Relaxed crystal structures

Mg16Ge7Si8CN32 (P1), relaxed in r2SCANh:
{"group": "P1", "cell": {"a": 9.758, "b": 9.735, "c": 9.992, "alpha": 120.61, "beta": 120.72, "gamma": 78.31}, "sites": [["Mg", "1a", 0.8789, 0.1211, 0], ["Mg", "1a", 0.1275, 0.8767, -0.0452], ["Mg", "1a", 0.8864, 0.1205, 0.5104], ["Mg", "1a", 0.1312, 0.869, 0.5204], ["Mg", "1a", 0.211, 0.4627, 0.0877], ["Mg", "1a", 0.4488, 0.1932, 0.0701], ["Mg", "1a", 0.2082, 0.4554, 0.5834], ["Mg", "1a", 0.4551, 0.2044, 0.5857], ["Mg", "1a", 0.9671, 0.7123, 0.0884], ["Mg", "1a", 0.7089, 0.9515, 0.0851], ["Mg", "1a", 0.9576, 0.6924, 0.5754], ["Mg", "1a", 0.7207, 0.9548, 0.5895], ["Mg", "1a", 0.381, 0.6198, 0.0007], ["Mg", "1a", 0.6276, 0.3706, 0.0067], ["Mg", "1a", 0.3793, 0.6243, 0.5083], ["Mg", "1a", 0.6277, 0.3696, 0.4987], ["Ge", "1a", 0.0936, 0.0812, 0.3408], ["Ge", "1a", 0.5936, 0.5862, 0.3492], ["Ge", "1a", 0.6043, 0.5805, 0.8518], ["Ge", "1a", 0.9914, 0.4903, 0.749], ["Ge", "1a", 0.4927, 0.9845, 0.7459], ["Ge", "1a", 0.995, 0.491, 0.252], ["Ge", "1a", 0.4976, 0.9886, 0.2529], ["Si", "1a", 0.2344, 0.2355, 0.7466], ["Si", "1a", 0.2513, 0.2476, 0.2497], ["Si", "1a", 0.7475, 0.7412, 0.7527], ["Si", "1a", 0.7508, 0.7406, 0.2551], ["Si", "1a", 0.8382, 0.3277, 0.3421], ["Si", "1a", 0.3414, 0.8364, 0.3429], ["Si", "1a", 0.8468, 0.34, 0.8555], ["Si", "1a", 0.3456, 0.8182, 0.8396], ["C", "1a", 0.0813, 0.1566, 0.8893], ["N", "1a", 0.1069, 0.0934, 0.5388], ["N", "1a", 0.1041, 0.1252, 0.0192], ["N", "1a", 0.2067, 0.2171, 0.9047], ["N", "1a", 0.2343, 0.2302, 0.4043], ["N", "1a", 0.6067, 0.6004, 0.5467], ["N", "1a", 0.6129, 0.5988, 0.049], ["N", "1a", 0.7394, 0.7309, 0.4167], ["N", "1a", 0.7427, 0.7323, 0.9185], ["N", "1a", 0.6508, 0.3665, 0.7201], ["N", "1a", 0.399, 0.6212, 0.7252], ["N", "1a", 0.6392, 0.372, 0.2211], ["N", "1a", 0.3863, 0.6384, 0.2209], ["N", "1a", 0.8828, 0.1322, 0.2165], ["N", "1a", 0.1489, 0.8803, 0.2104], ["N", "1a", 0.9211, 0.1463, 0.7548], ["N", "1a", 0.1535, 0.8272, 0.7083], ["N", "1a", 0.8502, 0.3388, 0.5269], ["N", "1a", 0.3467, 0.8432, 0.5222], ["N", "1a", 0.8494, 0.3448, 0.0304], ["N", "1a", 0.3595, 0.8421, 0.0317], ["N", "1a", 0.9824, 0.4808, 0.9243], ["N", "1a", 0.4806, 0.967, 0.9136], ["N", "1a", 0.9777, 0.4659, 0.4131], ["N", "1a", 0.4875, 0.9785, 0.4271], ["N", "1a", 0.2019, 0.4343, 0.785], ["N", "1a", 0.4355, 0.2002, 0.7915], ["N", "1a", 0.941, 0.6975, 0.7778], ["N", "1a", 0.7051, 0.9392, 0.7813], ["N", "1a", 0.2063, 0.444, 0.284], ["N", "1a", 0.4442, 0.1979, 0.2787], ["N", "1a", 0.9467, 0.7004, 0.2834], ["N", "1a", 0.7102, 0.9413, 0.2924]]}
